Relaxed structures from a DFT study of Al substituting for Cu at the (211) twin boundary in θ-CuAl2

They can include metastable forms and reference structures, such as a clean host or a free molecule. Learned potentials proposed many of the starting structures, and made any amorphous part.

A periodic cell (Al97Cu47), relaxed in r2SCAN with the first 24 atoms held:
144
Lattice="6.8402 -4.8015 0 1.689 9.603 0 0 0 28.1067" pbc="T T T"
Cu 1.464 2.077 0.713
Cu 2.308 6.878 0.713
Al 4.456 -0.753 1.02
Al 5.3 4.048 1.02
Al 5.98 -3.622 1.318
Al 6.825 1.18 1.318
Al 1.536 -0.371 1.495
Al 2.381 4.43 1.495
Al 3.8 1.877 1.702
Al 4.644 6.678 1.702
Cu 6.787 -1.255 1.821
Cu 7.631 3.546 1.821
Cu 1.587 2.341 26.371
Cu 2.431 7.142 26.371
Al 5.429 0.671 26.752
Al 6.273 5.473 26.752
Al 0.71 0.084 27.033
Al 1.554 4.885 27.033
Al 2.979 -1.721 27.088
Al 3.823 3.08 27.088
Al 6.177 -1.979 27.387
Al 7.022 2.823 27.387
Cu 3.087 0.707 27.653
Cu 3.932 5.509 27.653
Cu 5.326 0.292 3.056
Cu 6.169 5.095 3.056
Al 1.454 2.052 3.263
Al 2.299 6.854 3.264
Al 5.311 -2.192 3.707
Al 3.005 -0.575 3.674
Al 6.155 2.61 3.707
Al 3.849 4.227 3.673
Al 7.636 -0.09 4.003
Al 8.479 4.711 4.006
Cu 3.804 1.755 4.236
Cu 4.649 6.558 4.238
Cu 2.294 3.213 5.397
Cu 3.139 8.016 5.402
Al 5.3 0.223 5.609
Al 6.144 5.027 5.61
Al 6.799 -2.433 5.928
Al 7.644 2.369 5.926
Al 2.31 0.748 6.053
Al 3.155 5.547 6.052
Al 3.808 -1.894 6.348
Al 4.653 2.906 6.341
Cu 7.646 -0.107 6.554
Cu 8.488 4.696 6.557
Cu 5.301 -3.435 7.73
Cu 6.148 1.368 7.721
Al 2.295 3.151 7.953
Al 3.142 7.956 7.956
Al 6.133 -1.107 8.343
Al 3.802 0.511 8.279
Al 6.974 3.693 8.339
Al 4.643 5.313 8.279
Al 0.811 1.023 8.682
Al 1.657 5.82 8.681
Cu 3.795 -1.958 8.898
Cu 4.639 2.844 8.887
Cu 2.308 -0.509 10.099
Cu 3.152 4.288 10.096
Al 6.14 1.323 10.248
Al 5.292 -3.475 10.265
Al 0.807 3.428 10.543
Al 1.665 8.227 10.519
Al 3.174 1.818 10.719
Al 4.03 6.614 10.731
Al 4.647 -0.768 11.016
Al 5.48 4.022 11.016
Cu 0.804 0.951 11.233
Cu 1.646 5.728 11.239
Cu 6.118 -2.298 12.302
Cu 6.992 2.5 12.278
Al 2.304 -0.587 12.672
Al 3.115 4.136 12.681
Al 7.825 4.797 12.94
Al 7.016 -0.052 13.011
Al 4.714 1.715 12.969
Al 5.562 6.542 13.025
Al 2.504 6.812 13.241
Al 1.523 2.002 13.328
Cu 4.631 -0.697 13.594
Cu 5.458 4.093 13.606
Al 7.038 2.6 14.663
Cu 6.235 -2.118 14.754
Al 3.241 0.751 15.06
Al 4.086 5.557 15.081
Al 2.622 8.429 15.331
Al 1.714 3.622 15.386
Al 6.112 0.24 15.617
Al 7.032 5.193 15.555
Al 3.9 -1.878 15.755
Al 4.655 2.913 15.794
Cu 0.92 1.252 15.891
Cu 1.729 6.076 15.892
Cu 2.374 -0.291 17.118
Cu 3.202 4.533 17.129
Al 6.246 -2.069 17.332
Al 7.076 2.767 17.394
Al 5.535 5.378 17.73
Al 4.672 0.585 17.776
Al 2.37 2.201 17.78
Al 3.212 7.008 17.775
Al 0.069 0.088 18.079
Al 0.887 4.891 18.083
Cu 3.887 -1.758 18.299
Cu 4.723 3.056 18.309
Cu 5.4 -3.211 19.467
Cu 6.233 1.592 19.492
Al 2.397 -0.217 19.679
Al 3.232 4.593 19.681
Al 0.897 2.446 20.004
Al 1.737 7.247 20.006
Al 5.383 -0.746 20.126
Al 6.23 4.065 20.121
Al 3.884 1.904 20.428
Al 4.734 6.704 20.419
Cu 0.055 0.121 20.632
Cu 0.893 4.918 20.636
Cu 2.398 3.449 21.8
Cu 3.244 8.249 21.796
Al 5.405 -3.134 22.025
Al 6.249 1.669 22.035
Al 3.901 -0.496 22.362
Al 1.57 1.122 22.415
Al 4.746 4.306 22.36
Al 2.414 5.923 22.414
Al 6.893 -1.004 22.767
Al 7.74 3.801 22.764
Cu 3.906 1.975 22.971
Cu 4.752 6.775 22.965
Cu 5.397 0.534 24.174
Cu 6.242 5.336 24.172
Al 2.41 3.503 24.33
Al 3.256 8.302 24.327
Al 6.894 -3.393 24.61
Al 7.737 1.409 24.61
Al 4.523 -1.794 24.817
Al 5.369 3.009 24.819
Al 3.066 0.801 25.092
Al 3.913 5.605 25.092
Cu 6.904 -0.91 25.315
Cu 7.75 3.892 25.313

A periodic cell (Al97Cu47), relaxed in r2SCAN with the first 24 atoms held:
144
Lattice="6.8402 -4.8015 0 1.689 9.603 0 0 0 28.1067" pbc="T T T"
Cu 1.464 2.077 0.713
Cu 2.308 6.878 0.713
Al 4.456 -0.753 1.02
Al 5.3 4.048 1.02
Al 5.98 -3.622 1.318
Al 6.825 1.18 1.318
Al 1.536 -0.371 1.495
Al 2.381 4.43 1.495
Al 3.8 1.877 1.702
Al 4.644 6.678 1.702
Cu 6.787 -1.255 1.821
Cu 7.631 3.546 1.821
Cu 1.587 2.341 26.371
Cu 2.431 7.142 26.371
Al 5.429 0.671 26.752
Al 6.273 5.473 26.752
Al 0.71 0.084 27.033
Al 1.554 4.885 27.033
Al 2.979 -1.721 27.088
Al 3.823 3.08 27.088
Al 6.177 -1.979 27.387
Al 7.022 2.823 27.387
Cu 3.087 0.707 27.653
Cu 3.932 5.509 27.653
Cu 5.327 0.289 3.056
Cu 6.172 5.09 3.057
Al 1.454 2.046 3.263
Al 2.299 6.848 3.263
Al 5.313 -2.197 3.708
Al 3.005 -0.582 3.672
Al 6.157 2.606 3.708
Al 3.85 4.22 3.673
Al 7.638 -0.098 4.005
Al 8.483 4.704 4.004
Cu 3.806 1.747 4.236
Cu 4.651 6.549 4.236
Cu 2.297 3.202 5.399
Cu 3.143 8.004 5.399
Al 5.302 0.211 5.607
Al 6.148 5.014 5.608
Al 6.801 -2.448 5.926
Al 7.648 2.353 5.927
Al 2.313 0.734 6.053
Al 3.158 5.537 6.052
Al 3.813 -1.909 6.345
Al 4.658 2.893 6.342
Cu 7.646 -0.124 6.557
Cu 8.493 4.679 6.556
Cu 5.308 -3.453 7.725
Cu 6.152 1.347 7.727
Al 2.298 3.127 7.951
Al 3.147 7.935 7.953
Al 6.138 -1.13 8.349
Al 3.806 0.486 8.279
Al 6.982 3.677 8.343
Al 4.651 5.293 8.275
Al 0.817 0.993 8.686
Al 1.664 5.803 8.674
Cu 3.802 -1.982 8.894
Cu 4.645 2.821 8.887
Cu 2.318 -0.54 10.101
Cu 3.16 4.266 10.086
Al 5.312 -3.496 10.262
Al 6.14 1.301 10.257
Al 0.824 3.387 10.536
Al 1.666 8.203 10.538
Al 3.19 1.789 10.724
Al 4.032 6.588 10.73
Al 4.657 -0.813 11.015
Al 5.503 4.006 11.003
Cu 0.815 0.902 11.243
Cu 1.647 5.711 11.211
Cu 6.156 -2.348 12.323
Cu 6.986 2.478 12.29
Al 2.286 -0.685 12.69
Al 3.165 4.176 12.653
Al 6.994 -0.064 12.942
Al 4.76 1.723 12.967
Al 7.906 4.709 13.018
Al 5.598 6.507 12.985
Al 1.634 2.021 13.245
Al 2.369 6.753 13.283
Cu 4.634 -0.725 13.563
Cu 5.482 4.096 13.575
Cu 7.082 2.692 14.745
Cu 6.253 -2.056 14.777
Al 3.346 0.744 15.027
Al 4.083 5.578 15.05
Al 1.798 3.698 15.271
Al 2.606 8.303 15.342
Al 6.186 0.364 15.548
Al 6.9 5.122 15.518
Al 3.902 -1.879 15.749
Al 4.744 2.937 15.741
Al 0.881 1.252 15.811
Cu 1.744 6.061 15.912
Cu 2.341 -0.234 17.073
Cu 3.223 4.534 17.11
Al 7.081 2.757 17.316
Al 6.195 -1.985 17.38
Al 4.687 0.604 17.722
Al 2.394 2.256 17.813
Al 5.526 5.415 17.75
Al 3.214 7.027 17.787
Al 6.845 -4.719 18.124
Al 0.908 4.905 18.08
Cu 3.86 -1.716 18.295
Cu 4.745 3.07 18.287
Cu 5.379 -3.176 19.487
Cu 6.245 1.615 19.469
Al 2.376 -0.184 19.662
Al 3.244 4.602 19.674
Al 0.883 2.465 20.016
Al 1.737 7.271 20.005
Al 5.376 -0.711 20.115
Al 6.226 4.083 20.117
Al 3.892 1.92 20.414
Al 4.721 6.732 20.417
Cu 0.044 0.144 20.646
Cu 0.898 4.941 20.628
Cu 2.403 3.466 21.796
Cu 3.242 8.27 21.8
Al 5.401 -3.113 22.037
Al 6.247 1.682 22.025
Al 3.902 -0.484 22.358
Al 1.568 1.139 22.42
Al 4.749 4.318 22.361
Al 2.415 5.94 22.413
Al 6.895 -0.987 22.762
Al 7.735 3.812 22.767
Cu 3.907 1.985 22.962
Cu 4.749 6.787 22.966
Cu 5.397 0.543 24.171
Cu 6.24 5.345 24.175
Al 2.41 3.507 24.328
Al 3.254 8.31 24.331
Al 6.892 -3.387 24.612
Al 7.736 1.414 24.609
Al 4.524 -1.784 24.813
Al 5.369 3.015 24.815
Al 3.069 0.809 25.09
Al 3.912 5.61 25.091
Cu 6.904 -0.906 25.314
Cu 7.749 3.895 25.315

A periodic cell (Al97Cu47), relaxed in r2SCAN with the first 24 atoms held:
144
Lattice="6.8402 -4.8015 0 1.689 9.603 0 0 0 28.1067" pbc="T T T"
Cu 1.464 2.077 0.713
Cu 2.308 6.878 0.713
Al 4.456 -0.753 1.02
Al 5.3 4.048 1.02
Al 5.98 -3.622 1.318
Al 6.825 1.18 1.318
Al 1.536 -0.371 1.495
Al 2.381 4.43 1.495
Al 3.8 1.877 1.702
Al 4.644 6.678 1.702
Cu 6.787 -1.255 1.821
Cu 7.631 3.546 1.821
Cu 1.587 2.341 26.371
Cu 2.431 7.142 26.371
Al 5.429 0.671 26.752
Al 6.273 5.473 26.752
Al 0.71 0.084 27.033
Al 1.554 4.885 27.033
Al 2.979 -1.721 27.088
Al 3.823 3.08 27.088
Al 6.177 -1.979 27.387
Al 7.022 2.823 27.387
Cu 3.087 0.707 27.653
Cu 3.932 5.509 27.653
Cu 5.321 0.291 3.054
Cu 6.166 5.093 3.055
Al 1.449 2.049 3.262
Al 2.294 6.851 3.263
Al 5.305 -2.194 3.707
Al 2.999 -0.579 3.677
Al 6.147 2.609 3.703
Al 3.843 4.224 3.677
Al 7.631 -0.094 4.001
Al 8.473 4.708 4.006
Cu 3.796 1.752 4.233
Cu 4.642 6.554 4.236
Cu 2.282 3.206 5.399
Cu 3.128 8.009 5.401
Al 5.286 0.214 5.6
Al 6.134 5.021 5.606
Al 6.789 -2.441 5.931
Al 7.633 2.363 5.923
Al 2.296 0.741 6.049
Al 3.142 5.543 6.05
Al 3.793 -1.904 6.346
Al 4.636 2.908 6.336
Cu 7.63 -0.112 6.552
Cu 8.474 4.685 6.56
Cu 5.285 -3.445 7.729
Cu 6.122 1.364 7.702
Al 2.264 3.15 7.955
Al 3.126 7.94 7.953
Al 6.112 -1.116 8.337
Al 3.778 0.498 8.272
Al 6.949 3.682 8.345
Al 4.614 5.311 8.281
Al 0.797 1.007 8.687
Al 1.624 5.827 8.697
Cu 3.779 -1.969 8.895
Cu 4.607 2.845 8.884
Cu 2.294 -0.53 10.104
Cu 3.093 4.296 10.098
Al 6.075 1.278 10.194
Al 5.28 -3.485 10.26
Al 0.767 3.413 10.541
Al 1.648 8.241 10.527
Al 3.117 1.815 10.677
Al 3.993 6.61 10.743
Al 4.625 -0.797 11.035
Al 5.423 4.063 10.975
Cu 0.782 0.917 11.252
Cu 1.585 5.753 11.297
Cu 6.094 -2.349 12.313
Al 6.903 2.415 12.433
Al 2.291 -0.63 12.69
Al 3.108 4.149 12.672
Al 4.471 1.685 13.006
Al 7.863 4.817 13.05
Al 5.542 6.515 13.02
Al 7.08 -0.238 13.058
Al 1.533 1.98 13.352
Al 2.517 6.774 13.361
Cu 4.631 -0.704 13.611
Cu 5.442 4.055 13.579
Cu 6.226 -2.111 14.78
Cu 7.154 2.814 14.817
Al 3.26 0.749 15.133
Al 4.135 5.535 15.111
Al 1.7 3.631 15.43
Al 2.609 8.45 15.389
Al 6.184 0.412 15.526
Al 7.03 5.194 15.619
Al 3.909 -1.876 15.774
Al 4.776 2.922 15.768
Cu 0.937 1.276 15.912
Cu 1.788 6.075 15.879
Cu 3.234 4.518 17.131
Cu 2.391 -0.277 17.15
Al 6.258 -2.028 17.339
Al 7.121 2.773 17.356
Al 4.733 0.585 17.733
Al 2.408 2.205 17.798
Al 5.542 5.392 17.772
Al 3.245 7.008 17.78
Al 0.086 0.111 18.098
Al 0.922 4.909 18.074
Cu 3.914 -1.738 18.313
Cu 4.757 3.057 18.309
Cu 5.42 -3.194 19.483
Cu 6.266 1.604 19.475
Al 2.418 -0.204 19.694
Al 3.255 4.592 19.681
Al 0.915 2.454 20.01
Al 1.763 7.256 20.003
Al 5.407 -0.727 20.128
Al 6.251 4.069 20.131
Al 3.91 1.914 20.424
Al 4.75 6.712 20.422
Cu 0.07 0.128 20.641
Cu 0.917 4.928 20.633
Cu 2.414 3.457 21.803
Cu 3.257 8.256 21.802
Al 5.42 -3.124 22.034
Al 6.264 1.674 22.029
Al 3.915 -0.489 22.363
Al 1.584 1.129 22.419
Al 4.759 4.312 22.364
Al 2.425 5.93 22.419
Al 6.907 -0.993 22.765
Al 7.749 3.806 22.766
Cu 3.92 1.981 22.969
Cu 4.763 6.781 22.967
Cu 5.405 0.539 24.175
Cu 6.249 5.341 24.175
Al 2.42 3.506 24.332
Al 3.264 8.306 24.332
Al 6.899 -3.39 24.609
Al 7.742 1.411 24.61
Al 4.529 -1.788 24.821
Al 5.374 3.012 24.821
Al 3.074 0.807 25.091
Al 3.918 5.609 25.092
Cu 6.909 -0.909 25.314
Cu 7.754 3.893 25.314

A periodic cell (Al97Cu47), relaxed in r2SCAN with the first 24 atoms held:
144
Lattice="6.8402 -4.8015 0 1.689 9.603 0 0 0 28.1067" pbc="T T T"
Cu 1.464 2.077 0.713
Cu 2.308 6.878 0.713
Al 4.456 -0.753 1.02
Al 5.3 4.048 1.02
Al 5.98 -3.622 1.318
Al 6.825 1.18 1.318
Al 1.536 -0.371 1.495
Al 2.381 4.43 1.495
Al 3.8 1.877 1.702
Al 4.644 6.678 1.702
Cu 6.787 -1.255 1.821
Cu 7.631 3.546 1.821
Cu 1.587 2.341 26.371
Cu 2.431 7.142 26.371
Al 5.429 0.671 26.752
Al 6.273 5.473 26.752
Al 0.71 0.084 27.033
Al 1.554 4.885 27.033
Al 2.979 -1.721 27.088
Al 3.823 3.08 27.088
Al 6.177 -1.979 27.387
Al 7.022 2.823 27.387
Cu 3.087 0.707 27.653
Cu 3.932 5.509 27.653
Cu 5.319 0.285 3.053
Cu 6.165 5.087 3.055
Al 1.444 2.039 3.258
Al 2.291 6.841 3.26
Al 5.302 -2.2 3.704
Al 2.995 -0.592 3.674
Al 6.145 2.601 3.703
Al 3.842 4.212 3.672
Al 7.625 -0.103 4
Al 8.471 4.699 4.007
Cu 3.792 1.738 4.233
Cu 4.638 6.542 4.234
Cu 2.276 3.191 5.388
Cu 3.121 7.992 5.397
Al 5.28 0.192 5.596
Al 6.126 5.006 5.605
Al 6.781 -2.463 5.928
Al 7.626 2.338 5.925
Al 2.281 0.724 6.043
Al 3.133 5.526 6.043
Al 3.786 -1.923 6.348
Al 4.634 2.882 6.327
Cu 7.622 -0.138 6.547
Cu 8.463 4.662 6.556
Cu 5.277 -3.467 7.728
Cu 6.117 1.325 7.711
Al 2.254 3.109 7.933
Al 3.113 7.913 7.948
Al 6.109 -1.146 8.341
Al 3.766 0.455 8.256
Al 6.946 3.654 8.333
Al 4.613 5.282 8.268
Al 0.781 0.977 8.686
Al 1.62 5.792 8.675
Cu 4.596 2.796 8.849
Cu 3.768 -1.999 8.903
Cu 2.265 -0.577 10.099
Cu 3.101 4.26 10.06
Al 6.107 1.282 10.245
Al 5.271 -3.511 10.271
Al 0.762 3.379 10.544
Al 1.608 8.177 10.546
Al 3.079 1.777 10.622
Al 4.002 6.556 10.771
Al 5.464 3.964 10.892
Al 4.619 -0.83 11.024
Cu 0.765 0.884 11.241
Cu 1.602 5.718 11.237
Cu 6.097 -2.377 12.335
Cu 6.905 2.464 12.344
Al 2.986 4.068 12.587
Al 2.269 -0.664 12.684
Al 4.609 1.562 12.777
Al 6.963 -0.105 12.949
Al 7.92 4.704 13.032
Al 5.539 6.587 13.056
Al 2.342 6.749 13.344
Al 1.498 1.948 13.352
Cu 4.618 -0.714 13.617
Al 5.414 4.009 13.58
Cu 6.293 -2.016 14.787
Cu 7.124 2.84 14.818
Al 3.312 0.817 15.07
Al 4.091 5.642 15.145
Al 1.8 3.684 15.339
Al 2.649 8.47 15.351
Al 6.221 0.435 15.547
Al 7.133 5.259 15.631
Al 3.955 -1.828 15.783
Cu 0.998 1.329 15.901
Al 4.768 2.931 15.884
Cu 1.779 6.121 15.91
Cu 2.43 -0.236 17.124
Cu 3.244 4.571 17.157
Al 6.3 -1.987 17.341
Al 7.142 2.825 17.369
Al 4.748 0.623 17.751
Al 2.427 2.252 17.788
Al 5.572 5.425 17.759
Al 3.27 7.059 17.783
Al 0.124 0.155 18.084
Al 0.935 4.95 18.086
Cu 3.937 -1.704 18.31
Cu 4.77 3.103 18.349
Cu 5.44 -3.16 19.48
Cu 6.281 1.64 19.492
Al 2.434 -0.179 19.685
Al 3.27 4.632 19.705
Al 0.934 2.485 20.009
Al 1.779 7.283 20.007
Al 5.424 -0.697 20.133
Al 6.269 4.109 20.145
Al 3.919 1.941 20.432
Al 4.773 6.749 20.423
Cu 0.089 0.155 20.631
Cu 0.929 4.956 20.64
Cu 2.422 3.48 21.812
Cu 3.272 8.281 21.802
Al 5.433 -3.105 22.035
Al 6.275 1.697 22.043
Al 3.926 -0.473 22.365
Al 1.59 1.151 22.42
Al 4.767 4.33 22.37
Al 2.437 5.956 22.422
Al 6.914 -0.975 22.768
Al 7.764 3.83 22.764
Cu 3.926 1.997 22.972
Cu 4.773 6.8 22.97
Cu 5.409 0.551 24.178
Cu 6.256 5.353 24.175
Al 2.424 3.516 24.34
Al 3.268 8.317 24.335
Al 6.904 -3.384 24.609
Al 7.745 1.418 24.609
Al 4.534 -1.777 24.824
Al 5.378 3.024 24.825
Al 3.078 0.817 25.091
Al 3.924 5.619 25.091
Cu 6.911 -0.903 25.316
Cu 7.757 3.899 25.315

A periodic cell (Al97Cu47), relaxed in r2SCAN with the first 24 atoms held:
144
Lattice="6.8402 -4.8015 0 1.689 9.603 0 0 0 28.1067" pbc="T T T"
Cu 1.464 2.077 0.713
Cu 2.308 6.878 0.713
Al 4.456 -0.753 1.02
Al 5.3 4.048 1.02
Al 5.98 -3.622 1.318
Al 6.825 1.18 1.318
Al 1.536 -0.371 1.495
Al 2.381 4.43 1.495
Al 3.8 1.877 1.702
Al 4.644 6.678 1.702
Cu 6.787 -1.255 1.821
Cu 7.631 3.546 1.821
Cu 1.587 2.341 26.371
Cu 2.431 7.142 26.371
Al 5.429 0.671 26.752
Al 6.273 5.473 26.752
Al 0.71 0.084 27.033
Al 1.554 4.885 27.033
Al 2.979 -1.721 27.088
Al 3.823 3.08 27.088
Al 6.177 -1.979 27.387
Al 7.022 2.823 27.387
Cu 3.087 0.707 27.653
Cu 3.932 5.509 27.653
Cu 5.324 0.29 3.057
Cu 6.167 5.094 3.051
Al 1.453 2.053 3.264
Al 2.296 6.85 3.26
Al 5.31 -2.194 3.707
Al 3.003 -0.578 3.673
Al 6.149 2.608 3.701
Al 3.849 4.227 3.674
Al 7.633 -0.094 4.006
Al 8.477 4.71 3.995
Cu 3.801 1.754 4.237
Cu 4.647 6.557 4.232
Cu 2.296 3.216 5.399
Cu 3.131 8.008 5.393
Al 5.299 0.223 5.609
Al 6.133 5.026 5.598
Al 6.797 -2.431 5.923
Al 7.637 2.361 5.919
Al 2.304 0.743 6.04
Al 3.158 5.547 6.055
Al 3.793 -1.886 6.341
Al 4.656 2.908 6.34
Cu 8.468 4.683 6.534
Cu 7.647 -0.106 6.562
Cu 5.279 -3.428 7.711
Cu 6.147 1.368 7.725
Al 2.32 3.171 7.957
Al 3.124 7.956 7.957
Al 6.101 -1.101 8.326
Al 3.782 0.528 8.28
Al 6.974 3.701 8.337
Al 4.633 5.322 8.294
Al 0.806 1.044 8.563
Al 1.659 5.815 8.696
Cu 3.77 -1.934 8.891
Cu 4.655 2.852 8.894
Cu 2.286 -0.497 10.129
Cu 3.162 4.288 10.123
Al 5.198 -3.463 10.232
Al 6.146 1.32 10.274
Al 0.793 3.519 10.505
Al 1.62 8.126 10.533
Al 3.293 1.841 10.761
Al 4.034 6.622 10.78
Al 4.646 -0.781 11.043
Al 5.492 4.009 11.056
Al 0.806 0.945 11.211
Cu 1.664 5.728 11.289
Cu 6.166 -2.346 12.303
Cu 6.964 2.468 12.345
Al 3.119 4.138 12.72
Al 2.324 -0.7 12.777
Al 7.026 -0.089 13.01
Al 5.614 6.519 13.043
Al 4.739 1.727 13.083
Al 7.846 4.683 13.084
Al 1.576 1.988 13.444
Al 2.37 6.795 13.368
Cu 4.652 -0.705 13.619
Cu 5.453 4.104 13.623
Cu 6.24 -2.11 14.774
Cu 7.07 2.725 14.799
Al 3.285 0.742 15.132
Al 4.089 5.568 15.094
Al 1.689 3.646 15.448
Al 2.555 8.425 15.425
Al 6.163 0.373 15.566
Al 7.004 5.174 15.606
Al 3.904 -1.884 15.772
Al 4.741 2.943 15.785
Cu 0.929 1.258 15.912
Cu 1.757 6.072 15.908
Cu 2.379 -0.288 17.147
Cu 3.223 4.524 17.141
Al 6.249 -2.048 17.34
Al 7.091 2.764 17.349
Al 4.705 0.583 17.753
Al 2.393 2.201 17.799
Al 5.535 5.387 17.768
Al 3.234 7.001 17.796
Al 0.068 0.096 18.095
Al 0.907 4.898 18.089
Cu 3.903 -1.746 18.315
Cu 4.74 3.055 18.32
Cu 5.41 -3.201 19.484
Cu 6.253 1.6 19.48
Al 2.406 -0.211 19.693
Al 3.247 4.595 19.691
Al 0.905 2.451 20.013
Al 1.75 7.253 20.012
Al 5.395 -0.734 20.133
Al 6.242 4.066 20.133
Al 3.896 1.909 20.427
Al 4.743 6.712 20.429
Cu 0.062 0.124 20.641
Cu 0.905 4.926 20.64
Cu 2.405 3.454 21.805
Cu 3.251 8.254 21.806
Al 5.413 -3.128 22.035
Al 6.256 1.675 22.033
Al 3.908 -0.491 22.368
Al 1.576 1.127 22.422
Al 4.751 4.312 22.367
Al 2.421 5.929 22.422
Al 6.898 -0.996 22.768
Al 7.744 3.805 22.769
Cu 3.913 1.98 22.971
Cu 4.758 6.781 22.972
Cu 5.401 0.538 24.176
Cu 6.245 5.34 24.177
Al 2.415 3.505 24.332
Al 3.26 8.307 24.333
Al 6.895 -3.391 24.612
Al 7.739 1.411 24.612
Al 4.527 -1.79 24.822
Al 5.372 3.012 24.821
Al 3.071 0.805 25.093
Al 3.915 5.607 25.093
Cu 6.907 -0.908 25.315
Cu 7.751 3.893 25.315

A periodic cell (Al97Cu47), relaxed in r2SCAN with the first 24 atoms held:
144
Lattice="6.8402 -4.8015 0 1.689 9.603 0 0 0 28.1067" pbc="T T T"
Cu 1.464 2.077 0.713
Cu 2.308 6.878 0.713
Al 4.456 -0.753 1.02
Al 5.3 4.048 1.02
Al 5.98 -3.622 1.318
Al 6.825 1.18 1.318
Al 1.536 -0.371 1.495
Al 2.381 4.43 1.495
Al 3.8 1.877 1.702
Al 4.644 6.678 1.702
Cu 6.787 -1.255 1.821
Cu 7.631 3.546 1.821
Cu 1.587 2.341 26.371
Cu 2.431 7.142 26.371
Al 5.429 0.671 26.752
Al 6.273 5.473 26.752
Al 0.71 0.084 27.033
Al 1.554 4.885 27.033
Al 2.979 -1.721 27.088
Al 3.823 3.08 27.088
Al 6.177 -1.979 27.387
Al 7.022 2.823 27.387
Cu 3.087 0.707 27.653
Cu 3.932 5.509 27.653
Cu 5.325 0.288 3.054
Cu 6.169 5.09 3.054
Al 1.452 2.044 3.261
Al 2.295 6.846 3.26
Al 5.308 -2.197 3.703
Al 3.003 -0.584 3.671
Al 6.152 2.605 3.702
Al 3.847 4.217 3.671
Al 7.635 -0.099 4.001
Al 8.479 4.703 4.002
Cu 3.803 1.745 4.233
Cu 4.646 6.546 4.233
Cu 2.292 3.199 5.393
Cu 3.136 8 5.393
Al 5.296 0.207 5.602
Al 6.14 5.008 5.602
Al 6.798 -2.453 5.92
Al 7.64 2.348 5.919
Al 2.305 0.732 6.046
Al 3.15 5.533 6.049
Al 3.806 -1.913 6.337
Al 4.649 2.89 6.338
Cu 7.64 -0.128 6.549
Cu 8.483 4.672 6.55
Cu 5.298 -3.46 7.715
Cu 6.142 1.343 7.715
Al 2.29 3.123 7.943
Al 3.134 7.921 7.942
Al 6.127 -1.134 8.334
Al 3.797 0.48 8.269
Al 6.97 3.667 8.337
Al 4.64 5.283 8.274
Al 0.809 0.989 8.671
Al 1.651 5.79 8.674
Cu 3.79 -1.989 8.878
Cu 4.632 2.814 8.88
Cu 2.304 -0.55 10.078
Cu 3.145 4.255 10.088
Al 5.289 -3.513 10.243
Al 6.13 1.292 10.246
Al 0.809 3.381 10.518
Al 1.655 8.178 10.523
Al 3.166 1.779 10.713
Al 4.016 6.582 10.722
Al 4.636 -0.816 11
Al 5.479 3.985 10.997
Cu 0.798 0.89 11.215
Cu 1.64 5.702 11.223
Cu 6.132 -2.352 12.278
Cu 6.96 2.448 12.294
Al 2.276 -0.701 12.658
Al 3.109 4.116 12.661
Al 6.97 -0.093 12.918
Al 7.85 4.702 12.942
Al 4.715 1.703 12.961
Al 5.603 6.51 12.951
Al 1.529 1.944 13.286
Al 2.35 6.768 13.304
Cu 5.472 4.076 13.55
Cu 4.608 -0.715 13.563
Cu 6.23 -2.072 14.732
Cu 7.127 2.739 14.749
Al 3.26 0.768 15.034
Al 4.106 5.563 14.951
Al 1.701 3.63 15.265
Al 2.598 8.43 15.337
Al 6.187 0.383 15.509
Al 7.018 5.182 15.501
Al 3.891 -1.881 15.723
Al 4.796 2.9 15.691
Cu 0.926 1.275 15.835
Cu 1.788 6.065 15.912
Cu 2.399 -0.26 17.079
Al 3.221 4.561 17.161
Al 6.247 -2.039 17.281
Al 7.103 2.791 17.316
Al 4.72 0.625 17.707
Al 5.654 5.449 17.732
Al 2.345 2.142 17.774
Al 3.232 7.131 17.815
Al 0.075 0.122 18.06
Al 7.634 0.116 18.118
Cu 3.918 -1.708 18.283
Cu 4.724 3.11 18.277
Cu 5.436 -3.159 19.477
Cu 6.235 1.659 19.481
Al 2.41 -0.185 19.667
Al 3.258 4.645 19.804
Al 0.914 2.483 20.013
Al 1.732 7.284 20.02
Al 5.392 -0.693 20.115
Al 6.231 4.113 20.129
Al 3.886 1.94 20.413
Al 4.775 6.764 20.419
Cu 0.067 0.15 20.633
Cu 0.891 4.959 20.649
Cu 2.392 3.465 21.823
Cu 3.259 8.279 21.797
Al 5.422 -3.108 22.037
Al 6.244 1.699 22.036
Al 3.917 -0.477 22.361
Al 1.574 1.14 22.426
Al 4.752 4.322 22.372
Al 2.421 5.953 22.424
Al 6.894 -0.978 22.775
Al 7.747 3.82 22.763
Cu 3.909 1.988 22.974
Cu 4.763 6.797 22.968
Cu 5.401 0.548 24.18
Cu 6.245 5.347 24.174
Al 2.415 3.513 24.341
Al 3.259 8.311 24.331
Al 6.891 -3.386 24.616
Al 7.739 1.415 24.612
Al 4.529 -1.781 24.819
Al 5.372 3.019 24.819
Al 3.072 0.81 25.095
Al 3.918 5.617 25.09
Cu 6.905 -0.905 25.319
Cu 7.751 3.895 25.314
